Relaxed point defects in Sb2SO8 (P-1)

Each is one defect in a periodic cell, named by the atoms that it adds and removes. Nearby atoms may have rearranged, and its site needn't be the most stable one. Unless it was free, the lattice is the bulk crystal's, which may come from another functional.

One interstitial S atom (O64S9Sb16, charge +4), loosely relaxed in r2SCAN:
89
Lattice="0.0006 10.1276 0.1536 0.3542 -0.0624 -11.1883 -10.1281 5.0636 0.0707" pbc="T T T"
Sb -2.224 7.439 -11.044
Sb -9.723 10.063 -10.999
O -1.319 0.853 -10.663
O -1.266 5.846 -10.689
O -6.301 6.018 -10.645
O -6.247 10.997 -10.582
O -5.646 3.427 -10.523
O -0.441 3.37 -10.514
O -0.638 8.372 -10.427
O -5.591 8.582 -9.856
O -2.876 2.495 -9.162
O -8.114 7.363 -9.22
O -9.134 5.189 -9.131
O -3.996 5.189 -9.123
O -2.912 7.373 -9.057
O -3.983 10.461 -9.067
O -9.141 10.458 -8.983
O -7.989 12.603 -9.045
S -6.45 9.119 -8.744
S -3.382 6.214 -8.273
S -8.604 6.271 -8.306
S -3.453 11.546 -8.198
S -8.666 11.61 -8.191
O -2.251 5.65 -7.511
O -7.446 5.825 -7.497
O -6.087 8.654 -7.462
O -9.771 12.239 -7.472
O -9.651 6.836 -7.446
O -4.581 12.061 -7.402
O -4.423 6.689 -7.33
O -2.417 10.946 -7.331
O -7.648 11.122 -7.218
O -1.236 3.36 -6.189
O -6.452 3.486 -6.173
O -1.581 8.53 -6.08
O -3.874 4.133 -5.899
O -8.618 8.958 -5.926
O -9.07 14.334 -5.865
O -4.111 9.148 -5.848
Sb -4.9 2.535 -5.558
Sb -2.169 4.907 -5.535
Sb -7.415 5.028 -5.531
Sb 0.039 7.716 -5.482
Sb -4.528 7.37 -5.383
Sb -9.878 7.46 -5.427
Sb -2.44 10.134 -5.4
O -0.526 5.873 -5.313
Sb -7.687 10.43 -5.228
O -5.833 6.075 -5.078
O -5.892 10.974 -5.094
O -0.809 0.851 -5.032
O -8.315 6.568 -4.801
O -3.4 11.671 -4.751
O -3.016 6.492 -4.711
O -8.479 12.008 -4.58
O 0.044 3.149 -3.553
O -5.204 3.152 -3.572
O -2.137 4.22 -3.58
O -7.366 4.281 -3.582
O -0.316 8.216 -3.496
O -5.226 8.252 -3.512
O -2.514 9.271 -3.483
O -7.399 9.365 -3.432
S -6.288 3.709 -2.746
S -1.064 3.675 -2.725
S -1.413 8.724 -2.658
S -6.289 8.764 -2.653
O -1.644 2.589 -1.92
O -5.751 4.793 -1.904
O -0.512 4.755 -1.892
O -6.852 7.619 -1.875
O -1.933 7.603 -1.854
O -0.89 9.8 -1.804
O -6.852 12.737 -1.777
O -5.759 9.791 -1.739
O -9.442 6.538 -0.742
O -4.233 6.694 -0.457
O -4.028 11.842 -0.549
O -3.387 4.188 -0.394
O -9.123 11.668 -0.433
O -3.492 9.156 -0.232
O -8.559 14.294 -0.201
Sb -7.876 7.342 -0.104
O -8.364 9.162 -0.12
Sb -2.431 2.601 0.032
Sb -5.044 5.04 0.061
Sb -0.143 10.02 0.133
Sb -4.913 10.319 0.111
Sb -7.595 12.693 0.186

One interstitial S atom (O64S9Sb16, charge +3, atomic moments summing to 0.7 μB), loosely relaxed in r2SCAN:
89
Lattice="0.0006 10.1276 0.1536 0.3542 -0.0624 -11.1883 -10.1281 5.0636 0.0707" pbc="T T T"
Sb -9.715 10.053 -10.99
Sb -4.587 10.179 -10.99
Sb -7.224 12.61 -10.984
O -1.299 0.849 -10.699
O -1.256 5.844 -10.704
O -6.255 5.989 -10.606
O -5.623 3.421 -10.536
O -0.465 3.367 -10.525
O -0.609 8.382 -10.462
O -6.255 10.989 -10.523
O -5.599 8.577 -9.764
O -2.843 2.526 -9.156
O -3.861 5.117 -9.227
O -8.14 7.346 -9.187
O -9.2 5.178 -9.11
O -2.855 7.347 -9.103
O -3.807 10.435 -9.061
O -9.109 10.432 -8.963
O -7.993 12.595 -9.015
S -3.318 6.161 -8.356
S -6.17 9.208 -8.402
S -8.632 6.261 -8.301
S -8.664 11.592 -8.166
S -3.385 11.557 -8.192
O -2.211 5.625 -7.549
O -7.484 5.755 -7.517
O -4.421 6.597 -7.483
O -9.797 12.203 -7.464
O -9.665 6.84 -7.428
O -4.555 12.022 -7.42
O -2.337 11.031 -7.296
O -6.216 8.28 -7.222
O -7.668 11.14 -7.159
O -6.488 3.445 -6.167
O -1.275 3.399 -6.156
O -1.559 8.573 -6.105
O -4.073 9.208 -5.95
O -3.902 4.111 -5.94
O -8.699 9.02 -5.896
O -9.083 14.331 -5.87
Sb -4.917 2.521 -5.571
Sb -4.692 7.438 -5.633
Sb -7.431 5.025 -5.547
Sb -2.245 4.959 -5.537
Sb 0.028 7.717 -5.488
Sb -9.902 7.491 -5.427
Sb -2.43 10.156 -5.395
O -0.604 5.912 -5.252
Sb -7.706 10.431 -5.17
O -5.822 6.02 -5.146
O -5.903 10.953 -5.083
O -0.809 0.878 -5.007
O -8.314 6.602 -4.854
O -3.154 6.586 -4.912
O -3.417 11.676 -4.735
O -8.512 12.004 -4.551
O -5.226 3.157 -3.588
O 0.008 3.195 -3.569
O -7.391 4.278 -3.592
O -2.181 4.273 -3.57
O -5.317 8.286 -3.589
O -0.295 8.279 -3.518
O -2.504 9.302 -3.482
O -7.457 9.412 -3.368
S -6.311 3.709 -2.759
S -1.098 3.708 -2.733
S -1.391 8.765 -2.667
S -6.311 8.774 -2.643
O -1.658 2.596 -1.946
O -5.775 4.802 -1.926
O -0.542 4.774 -1.886
O -1.896 7.621 -1.884
O -6.854 7.636 -1.847
O -0.868 9.832 -1.806
O -6.862 12.738 -1.784
O -5.743 9.783 -1.724
O -9.339 6.557 -0.663
O -3.391 4.153 -0.495
O -4.198 6.679 -0.494
O -4.066 11.783 -0.471
O -9.123 11.669 -0.418
O -3.483 9.146 -0.248
O -8.526 14.28 -0.182
O -8.366 9.18 -0.136
Sb -2.453 2.576 0.009
Sb -5.025 5.026 0.014
Sb -7.789 7.396 0.026
Sb -2.544 7.51 0.102
Sb -0.096 10.04 0.141

O in place of one Sb atom (O65S8Sb15, charge +1), loosely relaxed in r2SCAN:
88
Lattice="0.0006 10.1276 0.1536 0.3542 -0.0624 -11.1883 -10.1281 5.0636 0.0707" pbc="T T T"
Sb 0.32 5 -11.083
Sb -7.262 7.534 -11.06
Sb -2.179 7.535 -11.062
Sb -4.712 10.086 -11.011
Sb -7.276 12.598 -10.992
O -1.306 0.877 -10.79
O -5.65 3.406 -10.554
O -6.337 5.93 -10.606
O -1.296 5.918 -10.562
O -6.379 10.976 -10.637
O -0.615 3.405 -10.55
O -5.666 8.488 -10.464
O -0.596 8.489 -10.404
O -3.138 2.528 -9.335
O -9.125 5.275 -9.115
O -4.006 5.283 -9.075
O -8.048 7.468 -9.056
O -2.964 7.496 -9.056
O -4.153 10.424 -9.061
O -9.068 10.325 -8.994
O -8.017 12.531 -8.977
S -8.622 6.358 -8.283
S -3.472 6.373 -8.266
S -3.387 11.463 -8.301
S -8.538 11.417 -8.172
O -2.19 10.94 -7.776
O -9.733 6.875 -7.451
O -7.538 5.829 -7.397
O -2.35 5.874 -7.417
O -4.555 6.891 -7.385
O -7.393 10.891 -7.362
O -9.611 11.915 -7.285
O -4.39 11.955 -7.282
O -1.649 8.619 -6.308
O -6.568 3.44 -6.192
O -1.401 3.472 -6.246
O -6.079 8.658 -6.146
O -2.852 8.947 -6.08
O -4.019 4.207 -6.013
O -8.822 9.05 -5.979
O -9.214 14.206 -5.784
Sb 0.137 2.531 -5.59
Sb -4.935 2.578 -5.617
Sb -7.548 4.986 -5.509
Sb -2.357 4.997 -5.529
Sb -7.3 10.077 -5.456
Sb -4.853 7.426 -5.382
O -2.479 11.232 -5.386
Sb -9.891 12.507 -5.234
O -1.205 0.997 -5.079
O -0.71 5.831 -5.06
O -5.978 5.956 -4.989
O -5.663 10.998 -5.028
O -8.628 6.458 -4.805
O -3.266 6.569 -4.785
O -8.279 11.604 -4.723
O -3.259 1.83 -4.618
O -5.259 3.222 -3.627
O -0.121 3.235 -3.63
O -7.493 4.205 -3.594
O -2.336 4.254 -3.599
O -7.3 9.196 -3.593
O -5.085 8.182 -3.464
O -2.328 9.141 -3.481
O -0.111 8.093 -3.425
S -6.356 3.707 -2.764
S -1.222 3.722 -2.761
S -6.231 8.719 -2.672
S -1.286 8.683 -2.649
O -1.743 2.599 -1.98
O -5.854 4.812 -1.942
O -0.703 4.811 -1.933
O -6.806 7.629 -1.876
O -5.754 9.835 -1.87
O -1.705 7.557 -1.758
O -0.677 9.78 -1.845
O -6.866 12.717 -1.807
O -3.478 4.16 -0.5
O -9.211 6.649 -0.499
O -4.164 6.67 -0.469
O -4.164 11.711 -0.52
O -9.251 11.726 -0.391
O -8.544 9.197 -0.304
O -3.462 9.199 -0.286
O -8.517 14.282 -0.201
Sb -2.588 2.547 -0.002
Sb -5.083 5.066 0.061
Sb -0.049 10.12 0.113

O in place of one Sb atom (O65S8Sb15, charge +3), loosely relaxed in r2SCAN:
88
Lattice="0.0006 10.1276 0.1536 0.3542 -0.0624 -11.1883 -10.1281 5.0636 0.0707" pbc="T T T"
Sb 0.343 5.019 -11.066
Sb -7.249 7.55 -11.074
Sb -2.159 7.53 -11.015
Sb -4.705 10.082 -11.021
Sb 0.323 10.064 -11.029
Sb -7.249 12.61 -10.976
O -1.29 0.885 -10.726
O -5.616 3.403 -10.567
O -6.332 5.938 -10.65
O -6.356 10.976 -10.606
O -0.577 3.407 -10.536
O -1.273 5.914 -10.521
O -5.642 8.487 -10.456
O -0.586 8.498 -10.343
O -3.007 2.546 -9.238
O -4.041 5.234 -9.122
O -9.147 5.334 -9.071
O -8.049 7.521 -9.074
O -3.011 7.45 -9.017
O -9.008 10.344 -8.958
O -4.071 10.471 -8.991
O -7.977 12.557 -8.961
S -3.529 6.301 -8.268
S -8.646 6.446 -8.275
S -3.54 11.606 -8.22
S -8.463 11.434 -8.148
O -9.762 6.994 -7.455
O -2.43 5.75 -7.429
O -7.585 5.942 -7.35
O -4.641 6.759 -7.388
O -4.649 12.188 -7.421
O -7.294 10.94 -7.347
O -2.469 11.081 -7.342
O -9.524 11.93 -7.23
O -6.778 3.572 -6.328
O -1.326 3.635 -6.315
O -1.607 7.962 -6.242
O -6.152 8.628 -6.154
O -3.541 8.992 -5.983
O -8.806 9.248 -5.955
O -3.947 4.075 -5.926
O -2.241 9.016 -5.787
Sb -5.217 2.744 -5.706
O -9.34 14.287 -5.689
O -2.439 1.393 -5.632
Sb -2.334 5.041 -5.495
Sb -7.675 5.103 -5.483
Sb -9.943 7.796 -5.536
Sb -4.913 7.384 -5.431
Sb -7.191 10.12 -5.446
O -1.265 1.149 -5.246
Sb -9.76 12.485 -5.213
O -5.495 11.057 -5.095
O -6.002 5.897 -4.998
O -0.7 5.901 -4.947
O -8.657 6.604 -4.78
O -3.324 6.554 -4.783
O -8.106 11.684 -4.693
O -5.354 3.216 -3.7
O -0.114 3.254 -3.61
O -7.558 4.245 -3.595
O -2.355 4.183 -3.623
O -7.244 9.287 -3.583
O -5.083 8.176 -3.517
O -0.088 8.097 -3.411
O -2.274 9.178 -3.448
S -6.416 3.733 -2.78
S -1.226 3.729 -2.747
S -6.185 8.734 -2.682
S -1.23 8.683 -2.61
O -1.728 2.586 -1.973
O -5.843 4.815 -1.983
O -0.752 4.829 -1.917
O -6.793 7.661 -1.894
O -5.652 9.826 -1.876
O -0.634 9.786 -1.809
O -6.903 12.74 -1.819
O -1.687 7.572 -1.727
O -3.451 4.169 -0.486
O -9.212 6.665 -0.486
O -4.134 6.683 -0.479
O -4.146 11.728 -0.456
O -9.235 11.752 -0.368
O -8.53 9.219 -0.339
O -3.423 9.22 -0.222
O -8.5 14.301 -0.163
Sb -2.548 2.558 -0.001
Sb -5.072 5.075 0.042

O in place of one Sb atom (O65S8Sb15, charge -3), loosely relaxed in r2SCAN:
88
Lattice="0.0006 10.1276 0.1536 0.3542 -0.0624 -11.1883 -10.1281 5.0636 0.0707" pbc="T T T"
Sb 0.33 -0.023 -11.163
Sb -2.298 2.459 -11.105
Sb 0.318 4.939 -11.104
Sb -4.836 5.094 -11.042
O -1.305 0.884 -10.662
O -6.391 10.879 -10.659
O -5.648 3.311 -10.577
O -1.219 5.965 -10.615
O -0.677 3.394 -10.507
O -6.295 5.972 -10.433
O -0.549 8.486 -10.447
O -5.294 8.402 -10.249
O -9.006 5.49 -9.23
O -2.916 2.499 -9.088
O -3.809 5.27 -9.081
O -2.813 7.5 -9.052
O -9.101 10.3 -9.032
O -3.854 10.389 -8.97
O -8.063 12.506 -9.039
O -8.065 7.739 -8.767
S -3.379 6.39 -8.267
S -8.531 6.52 -8.254
S -8.569 11.398 -8.218
S -3.42 11.481 -8.146
O -7.455 5.813 -7.465
O -4.505 6.887 -7.459
O -2.273 5.9 -7.386
O -7.458 10.89 -7.39
O -9.669 11.917 -7.376
O -9.734 6.713 -7.349
O -2.301 11.036 -7.27
O -4.558 11.975 -7.337
O -6.446 3.458 -6.166
O -1.399 3.452 -6.123
O -6.444 8.515 -6.142
O -1.374 8.521 -6.059
O -3.934 4.133 -5.999
O -3.9 9.199 -6.01
O -9.028 9.177 -5.903
O -9.003 14.242 -5.854
Sb 0.171 2.479 -5.553
Sb -7.409 5.062 -5.569
Sb -4.878 2.516 -5.546
Sb -2.345 5.056 -5.501
Sb -4.864 7.6 -5.504
Sb -7.408 10.066 -5.432
Sb -2.346 10.108 -5.408
Sb -9.932 12.626 -5.398
O -5.809 5.973 -5.082
O -0.771 0.887 -5.003
O -0.752 5.96 -4.967
O -5.811 11.01 -5.024
O -8.371 6.628 -4.87
O -3.304 6.643 -4.879
O -8.355 11.681 -4.823
O -3.324 11.683 -4.741
O -5.078 8.427 -3.654
O -5.207 3.172 -3.59
O -7.408 4.235 -3.638
O -2.412 4.225 -3.589
O -7.378 9.281 -3.559
O -0.198 3.195 -3.548
O -0.062 8.287 -3.512
O -2.321 9.222 -3.505
S -6.325 3.71 -2.775
S -1.316 3.694 -2.736
S -6.246 8.693 -2.726
S -1.191 8.742 -2.671
O -6.682 7.526 -2.076
O -1.882 2.596 -1.939
O -5.804 4.775 -1.945
O -0.841 4.801 -1.9
O -1.649 7.595 -1.883
O -5.779 9.816 -1.884
O -6.896 12.716 -1.854
O -0.724 9.855 -1.848
O -9.433 6.664 -0.938
O -4.027 6.602 -0.583
O -8.717 8.832 -0.559
O -3.301 9.244 -0.491
O -9.149 11.575 -0.501
O -4.2 11.654 -0.394
O -3.565 4.137 -0.324
O -8.565 14.229 -0.229
O -8.594 7.531 -0.094
Sb -2.538 7.617 0.094
Sb -5.063 9.972 0.13
Sb -7.587 12.607 0.167

O in place of one Sb atom (O65S8Sb15, charge +2, atomic moments summing to 2.5 μB), loosely relaxed in r2SCAN:
88
Lattice="0.0006 10.1276 0.1536 0.3542 -0.0624 -11.1883 -10.1281 5.0636 0.0707" pbc="T T T"
Sb -7.264 7.521 -11.05
Sb 0.318 5 -11.044
Sb -2.185 7.518 -11.048
Sb -4.702 10.082 -10.993
Sb -7.269 12.59 -10.97
O -1.316 0.877 -10.815
O -5.636 3.389 -10.572
O -0.609 3.393 -10.56
O -6.334 5.92 -10.611
O -6.375 10.959 -10.634
O -1.304 5.909 -10.52
O -5.66 8.478 -10.463
O -0.607 8.485 -10.396
O -3.1 2.58 -9.366
O -4.034 5.222 -9.109
O -9.183 5.29 -9.08
O -3.063 7.463 -9.062
O -8.052 7.455 -9.024
O -4.118 10.489 -9.031
O -9.054 10.327 -8.932
O -7.967 12.516 -8.933
S -3.537 6.317 -8.289
S -8.67 6.37 -8.258
S -3.483 11.611 -8.28
S -8.463 11.395 -8.129
O -2.393 5.838 -7.451
O -2.388 11.171 -7.502
O -4.642 6.772 -7.392
O -9.778 6.912 -7.425
O -7.289 10.852 -7.36
O -4.598 12.217 -7.437
O -7.606 5.823 -7.342
O -9.467 11.9 -7.16
O -1.68 8.53 -6.682
O -2.825 8.878 -6.456
O -1.389 3.564 -6.282
O -6.698 3.449 -6.192
O -6.027 8.606 -6.207
O -8.781 9.113 -5.967
O -4.083 4.291 -5.935
Sb -5.026 2.641 -5.684
O -9.352 14.189 -5.658
Sb 0.133 2.636 -5.588
Sb -2.369 5.054 -5.552
Sb -7.669 4.988 -5.473
Sb -7.174 10.029 -5.478
Sb -4.964 7.277 -5.399
O -0.756 5.964 -5.079
O -5.514 10.966 -5.114
O -2.507 11.157 -5.056
Sb -9.649 12.405 -5.096
O -1.174 1.082 -4.997
O -6.077 5.877 -4.891
O -3.257 6.678 -4.887
O -3.146 2.135 -4.759
O -8.7 6.489 -4.79
O -8.073 11.515 -4.595
O -5.342 3.173 -3.664
O -0.119 3.367 -3.659
O -2.076 8.96 -3.672
O -7.574 4.163 -3.58
O -2.329 4.392 -3.597
O -7.231 9.14 -3.634
O -5.05 8.113 -3.502
O 0.077 7.893 -3.277
S -6.41 3.676 -2.768
S -1.225 3.811 -2.767
S -1.167 8.564 -2.666
S -6.18 8.668 -2.68
O -1.751 2.651 -2.046
O -5.882 4.783 -1.971
O -0.702 4.861 -1.902
O -6.785 7.604 -1.881
O -0.652 9.711 -1.869
O -5.69 9.786 -1.896
O -1.728 7.523 -1.757
O -6.901 12.689 -1.8
O -3.479 4.158 -0.541
O -9.215 6.641 -0.489
O -4.164 6.662 -0.488
O -4.163 11.704 -0.531
O -8.545 9.193 -0.279
O -3.454 9.196 -0.259
O -9.258 11.728 -0.343
O -8.516 14.277 -0.163
Sb -2.579 2.552 -0.039
Sb -5.087 5.052 0.035
Sb -0.059 10.111 0.111

O in place of one S atom (O65S7Sb16, charge +2), loosely relaxed in r2SCAN:
88
Lattice="0.0006 10.1276 0.1536 0.3542 -0.0624 -11.1883 -10.1281 5.0636 0.0707" pbc="T T T"
Sb 0.323 5.016 -11.081
O -1.251 0.872 -10.757
O -6.338 5.929 -10.702
O -6.339 10.969 -10.661
O -5.653 3.412 -10.583
O -0.591 3.417 -10.51
O -1.268 5.949 -10.54
O -5.645 8.48 -10.483
O -0.567 8.47 -10.495
O -8.855 5.516 -9.286
O -2.917 2.401 -9.182
O -4.006 5.283 -9.158
O -2.965 7.498 -9.118
O -8.107 7.58 -9.14
O -9.035 10.32 -9.053
O -3.938 10.308 -9.072
O -8.022 12.545 -9.044
O -9.076 6.729 -8.87
S -3.507 6.379 -8.332
S -8.537 11.431 -8.227
S -3.409 11.388 -8.234
O -4.654 6.918 -7.546
O -2.438 5.881 -7.435
O -7.424 10.923 -7.383
O -2.277 10.887 -7.412
O -9.655 11.918 -7.388
O -4.504 11.879 -7.375
O -6.194 4.578 -6.91
O -8.851 6.695 -6.615
O -6.395 3.366 -6.372
O -1.421 3.452 -6.114
O -6.552 8.456 -6.063
O -1.366 8.484 -6.099
O -3.951 4.081 -5.993
O -3.907 9.23 -5.988
O -8.878 14.11 -5.938
O -9.082 9.328 -5.844
O -6.195 5.679 -5.688
Sb -4.889 7.645 -5.632
Sb -2.397 5.038 -5.513
Sb -2.269 10.085 -5.469
Sb 0.163 2.644 -5.384
Sb -7.433 10.137 -5.433
Sb -4.746 12.536 -5.408
Sb -9.945 12.577 -5.416
Sb -8.104 5.468 -5.268
O -0.669 0.868 -5.067
O -5.802 11.002 -5.01
O -0.879 6.012 -4.945
O -3.564 6.516 -4.883
O -8.357 11.721 -4.77
O -3.208 11.638 -4.739
O -8.553 6.874 -4.088
O -5.271 3.222 -3.699
O -7.468 4.287 -3.615
O -5.27 8.101 -3.598
O -2.358 9.215 -3.56
O -0.231 3.429 -3.51
O -2.489 4.323 -3.533
O -0.096 8.289 -3.529
O -7.367 9.366 -3.498
S -6.348 3.73 -2.827
S -1.372 3.838 -2.686
S -6.271 8.746 -2.727
S -1.243 8.739 -2.716
O -5.78 4.804 -1.991
O -1.832 2.653 -1.936
O -1.727 7.636 -1.881
O -6.846 7.662 -1.905
O -5.63 9.78 -1.915
O -0.769 9.89 -1.911
O -6.859 12.733 -1.867
O -0.913 4.922 -1.814
O -4.138 6.66 -0.556
O -9.218 6.666 -0.533
O -3.443 4.161 -0.379
O -8.565 9.195 -0.359
O -9.215 11.707 -0.448
O -4.14 11.726 -0.44
O -3.419 9.207 -0.334
O -8.524 14.266 -0.299
Sb -2.546 2.542 0.035
Sb -5.08 5.065 0.01
Sb -7.574 7.603 0.018
Sb -0.049 10.104 0.003
Sb -2.543 7.582 0.105
Sb -5.047 10.123 0.121
Sb -7.599 12.656 0.136

O in place of one S atom (O65S7Sb16, charge -2), loosely relaxed in r2SCAN:
88
Lattice="0.0006 10.1276 0.1536 0.3542 -0.0624 -11.1883 -10.1281 5.0636 0.0707" pbc="T T T"
Sb 0.348 4.955 -11.103
Sb -7.232 7.498 -10.945
O -1.273 0.781 -10.721
O -6.299 5.87 -10.667
O -1.303 5.851 -10.709
Sb -9.677 15.064 -10.683
O -5.644 3.371 -10.554
O -6.32 10.987 -10.638
O -0.569 3.363 -10.525
O -0.6 8.374 -10.485
O -5.584 8.459 -10.465
O -2.971 2.4 -9.206
O -2.933 7.456 -9.157
O -8.962 4.782 -9.11
O -4.007 5.273 -9.111
O -4.026 10.331 -9.063
O -7.986 12.463 -9.069
O -9.134 10.315 -9.031
O -7.565 7.615 -8.885
S -3.465 6.382 -8.303
O -8.104 6.511 -8.246
S -8.569 11.411 -8.228
S -3.505 11.431 -8.229
O 0.188 2.004 -7.599
O -2.37 5.859 -7.463
O -7.061 5.992 -7.464
O -4.541 6.951 -7.478
O -7.472 10.871 -7.391
O -2.424 10.897 -7.388
O -9.648 11.979 -7.408
O -4.618 11.967 -7.421
O -6.491 3.471 -6.198
O -1.479 3.494 -6.103
O -6.485 8.544 -6.058
O -1.427 8.537 -6.092
O -3.997 4.18 -5.983
O -3.978 9.221 -5.861
O -9.046 14.301 -5.873
Sb 0.15 2.469 -5.771
O -9.077 9.259 -5.824
Sb -4.917 2.539 -5.585
Sb -7.44 5.101 -5.621
Sb -2.377 5.065 -5.479
Sb -4.917 7.587 -5.478
Sb 0.158 7.621 -5.481
Sb -7.462 10.124 -5.421
Sb -2.359 10.124 -5.413
O -0.809 0.93 -5.018
O -5.832 5.958 -5.024
O -0.788 6.014 -5.019
O -8.393 6.656 -4.951
O -5.861 11.048 -4.967
O -3.329 6.664 -4.876
O -3.353 11.719 -4.832
O -8.384 11.756 -4.819
O -5.182 3.206 -3.605
O -0.153 3.182 -3.616
O -7.392 4.239 -3.614
O -2.342 4.271 -3.522
O -5.234 8.228 -3.475
O -0.138 8.311 -3.516
O -7.427 9.302 -3.467
O -2.375 9.298 -3.494
S -6.306 3.704 -2.784
S -1.203 3.682 -2.763
S -1.242 8.803 -2.659
S -6.33 8.752 -2.644
O -1.752 2.567 -1.95
O -5.785 4.774 -1.918
O -0.663 4.751 -1.895
O -1.772 7.614 -1.923
O -6.863 7.662 -1.815
O -0.767 9.839 -1.787
O -5.789 9.857 -1.834
O -6.805 12.689 -1.838
O -4.13 6.595 -0.551
O -4.11 11.688 -0.463
O -3.438 4.074 -0.385
O -3.466 9.156 -0.386
O -9.207 11.658 -0.448
O -8.567 14.196 -0.433
O -9.19 6.633 -0.332
O -8.479 9.18 -0.211
Sb -2.49 2.466 0.017
Sb -2.521 7.555 0.034
Sb -5.045 5.012 0.07
Sb -5.05 10.115 0.124
Sb -7.618 12.653 0.132

O in place of one S atom (O65S7Sb16, charge -4), loosely relaxed in r2SCAN:
88
Lattice="0.0006 10.1276 0.1536 0.3542 -0.0624 -11.1883 -10.1281 5.0636 0.0707" pbc="T T T"
Sb -9.712 5.012 -11.052
Sb -7.306 7.526 -11.046
O -1.283 0.82 -10.762
O -6.331 5.901 -10.804
O -1.242 5.917 -10.668
O -6.381 10.965 -10.679
O -5.623 3.403 -10.52
O -0.586 3.406 -10.541
O -5.65 8.463 -10.535
O -0.549 8.47 -10.481
O -3.012 2.309 -9.237
O -8.919 5.312 -9.222
O -4.042 5.457 -9.156
O -2.702 7.514 -9.247
O -4.355 10.389 -9.232
O -7.883 7.451 -9.142
O -9.083 10.357 -9.083
O -7.984 12.541 -9.067
O -9.114 6.705 -8.941
S -3.351 6.509 -8.376
S -3.691 11.345 -8.334
S -8.545 11.444 -8.244
O -2.323 5.834 -7.568
O -4.252 7.327 -7.607
O -2.77 10.529 -7.605
O -4.721 11.997 -7.513
O -7.466 10.89 -7.416
O -9.623 12.002 -7.426
O -0.718 1.1 -6.874
O -6.195 6.143 -6.845
O -6.405 8.627 -6.17
O -6.497 3.411 -6.093
O -1.434 3.501 -6.121
O -1.293 8.521 -6.1
O -4.011 4.168 -5.952
O -9.078 9.047 -5.929
O -3.863 9.15 -5.688
O -8.876 14.339 -5.718
Sb -5.002 7.419 -5.605
Sb -2.162 10.198 -5.556
Sb 0.015 2.283 -5.545
Sb -2.349 5.06 -5.538
Sb -7.193 5.194 -5.507
Sb -4.918 12.606 -5.458
Sb -7.492 10.021 -5.444
Sb -9.861 12.711 -5.373
O -0.755 6.03 -5.068
O -3.329 6.611 -5.023
O -5.891 11.005 -4.988
O -3.293 11.738 -5.029
O -8.395 6.645 -4.934
O -8.381 11.636 -4.799
O -0.966 0.993 -4.397
O -5.881 6.104 -4.357
O -5.131 3.09 -3.554
O -0.109 3.338 -3.538
O -7.351 4.118 -3.53
O -2.364 4.276 -3.543
O -5.177 8.382 -3.488
O -2.302 9.125 -3.479
O -7.46 9.245 -3.506
O -0.02 8.252 -3.436
S -6.234 3.625 -2.745
S -1.24 3.758 -2.739
S -1.187 8.731 -2.659
S -6.311 8.766 -2.696
O -1.758 2.628 -1.929
O -5.688 4.696 -1.893
O -0.797 4.868 -1.865
O -1.643 7.54 -1.853
O -5.896 9.942 -1.866
O -6.801 7.671 -1.848
O -0.742 9.799 -1.762
O -6.74 12.631 -1.753
O -9.212 6.644 -0.606
O -4.082 6.622 -0.567
O -4.129 11.703 -0.518
O -8.551 9.195 -0.446
O -3.465 9.177 -0.418
O -9.21 11.726 -0.439
O -8.496 14.241 -0.355
O -3.43 4.123 -0.317
Sb -2.526 2.492 0.02
Sb -2.469 7.595 0.003
Sb -5.109 10.108 0.002
Sb -5.053 5.07 0.06
Sb -10.126 10.119 0.114
Sb -7.585 12.666 0.142

O in place of one S atom (O65S7Sb16, charge +1, atomic moments summing to 0.9 μB), loosely relaxed in r2SCAN:
88
Lattice="0.0006 10.1276 0.1536 0.3542 -0.0624 -11.1883 -10.1281 5.0636 0.0707" pbc="T T T"
Sb 0.338 5.019 -11.096
O -1.264 0.87 -10.763
O -6.334 5.942 -10.723
O -5.648 3.421 -10.586
O -6.339 10.985 -10.649
O -0.587 3.419 -10.542
O -1.256 5.95 -10.544
O -5.669 8.487 -10.49
O -0.56 8.491 -10.49
O -8.883 5.43 -9.329
O -2.921 2.399 -9.174
O -3.996 5.287 -9.153
O -8.084 7.562 -9.184
O -2.956 7.502 -9.111
O -3.937 10.302 -9.068
O -9.155 6.724 -9.001
O -9.026 10.324 -9.045
O -8.02 12.549 -9.03
S -3.5 6.385 -8.328
S -8.535 11.433 -8.217
S -3.413 11.385 -8.232
O -4.647 6.918 -7.538
O -2.43 5.885 -7.43
O -7.42 10.931 -7.368
O -2.289 10.883 -7.4
O -9.651 11.914 -7.371
O -4.514 11.87 -7.372
O -6.224 4.593 -6.874
O -8.882 6.672 -6.603
O -6.395 3.368 -6.331
O -1.415 3.451 -6.111
O -6.551 8.456 -6.056
O -1.361 8.478 -6.092
O -3.942 4.075 -6.022
O -3.91 9.215 -5.97
O -8.861 14.101 -5.922
O -9.083 9.33 -5.831
O -6.196 5.692 -5.661
Sb -4.896 7.629 -5.622
Sb -2.39 5.035 -5.514
Sb -2.266 10.072 -5.453
Sb 0.171 2.629 -5.385
Sb -7.433 10.139 -5.422
Sb -4.742 12.54 -5.41
Sb -9.941 12.586 -5.392
Sb -8.12 5.482 -5.274
O -0.673 0.856 -5.063
O -5.8 11.009 -5.006
O -0.879 6.016 -4.933
O -3.566 6.505 -4.886
O -3.21 11.635 -4.742
O -8.36 11.714 -4.743
O -8.569 6.858 -4.051
O -5.25 3.225 -3.704
O -7.454 4.272 -3.627
O -5.269 8.096 -3.599
O -0.231 3.447 -3.52
O -2.497 4.319 -3.546
O -0.086 8.302 -3.518
O -2.352 9.216 -3.548
O -7.366 9.353 -3.499
S -6.335 3.729 -2.834
S -1.375 3.839 -2.697
S -6.274 8.733 -2.714
S -1.229 8.758 -2.693
O -1.844 2.656 -1.954
O -5.769 4.808 -2.005
O -1.722 7.636 -1.882
O -6.831 7.664 -1.883
O -5.625 9.788 -1.927
O -0.77 9.889 -1.881
O -6.83 12.728 -1.87
O -0.936 4.928 -1.824
O -9.214 6.662 -0.641
O -4.115 6.662 -0.549
O -3.453 4.154 -0.382
O -8.559 9.219 -0.422
O -9.224 11.732 -0.437
O -4.15 11.722 -0.437
O -3.427 9.203 -0.33
O -8.515 14.264 -0.341
Sb -0.002 0.011 -0.079
Sb -2.546 2.535 0.028
Sb -5.084 5.081 0.006
Sb -7.638 7.605 0.057
Sb -2.515 7.595 0.102
Sb -5.058 10.115 0.115
Sb -7.602 12.669 0.132
